Relaxed surfaces of SnO2 (P42/mnm)

Miller indices refer to the conventional cell with roughly a = 4.7 Å, c = 3.2 Å. A slab's termination, or an adsorbate's site, needn't be the most stable one. Unless it was free, the lattice is the bulk crystal's, which may come from another functional.

A (210) slab (20 O and 10 Sn atoms), relaxed in r2SCAN+rVV10 with the first 12 atoms held:
30
Lattice="3.1985 0 0 0 10.61 0 0 0 25.4778" pbc="T T F"
Sn 1.599 1.061 10.735
O 1.599 3.007 11.384
O 0 7.839 11.621
Sn 0 4.244 11.796
O 0 0.649 11.972
O 1.599 5.481 12.208
Sn 1.599 7.427 12.857
O 1.599 9.373 13.506
O 0 3.595 13.743
Sn 0 0 13.918
O 0 7.015 14.094
O 1.599 1.237 14.33
O 1.599 0.891 6.923
O 0 5.721 7.377
Sn 0 1.946 7.531
O 1.599 3.27 7.852
Sn 1.599 5.254 8.452
O 1.599 7.367 9.085
O 0 1.391 9.495
Sn 0 8.426 9.705
O 0 4.939 9.873
O 1.599 9.723 9.981
Sn 1.599 3.139 15.082
O 1.599 5.19 15.836
O 0 9.897 15.851
Sn 0 6.414 15.992
O 0 2.826 16.242
O 1.599 7.551 16.718
Sn 1.599 9.581 17.199
O 0 9.613 18.39

A (310) slab (28 O and 14 Sn atoms), relaxed in r2SCAN+rVV10 with the first 19 atoms held:
42
Lattice="3.1985 0 0 0 15.0048 0 0 0 26.5321" pbc="T T F"
O 0 8.42 10.972
Sn 1.599 4.501 11.307
Sn 0 12.004 11.307
O 0 0.583 11.641
O 1.599 13.17 11.89
O 1.599 6.337 12.224
O 0 3.919 12.473
Sn 1.599 0 12.807
Sn 0 7.502 12.807
O 0 11.086 13.142
O 1.599 8.668 13.39
O 1.599 1.835 13.725
O 0 14.422 13.973
Sn 0 3.001 14.308
Sn 1.599 10.503 14.308
O 0 6.585 14.642
O 1.599 4.167 14.891
O 1.599 12.339 15.225
O 0 9.92 15.474
O 0 13.61 7.013
Sn 1.599 13.501 8.195
O 0 9.309 8.578
O 1.599 0.421 8.955
O 0 12.96 9.485
Sn 0 1.451 9.845
Sn 1.599 9.048 9.759
O 1.599 2.6 10.217
O 0 4.924 10.155
O 1.599 10.876 10.679
Sn 1.599 5.99 15.801
Sn 0 13.565 15.773
O 0 2.007 16.1
O 1.599 14.48 16.566
O 1.599 7.783 16.815
O 0 5.425 16.968
Sn 0 9.062 17.325
Sn 1.599 1.513 17.475
O 1.599 10.009 18.072
O 1.599 3.366 18.367
O 0 0.86 18.45
Sn 0 4.654 18.842
O 1.599 5.596 19.606
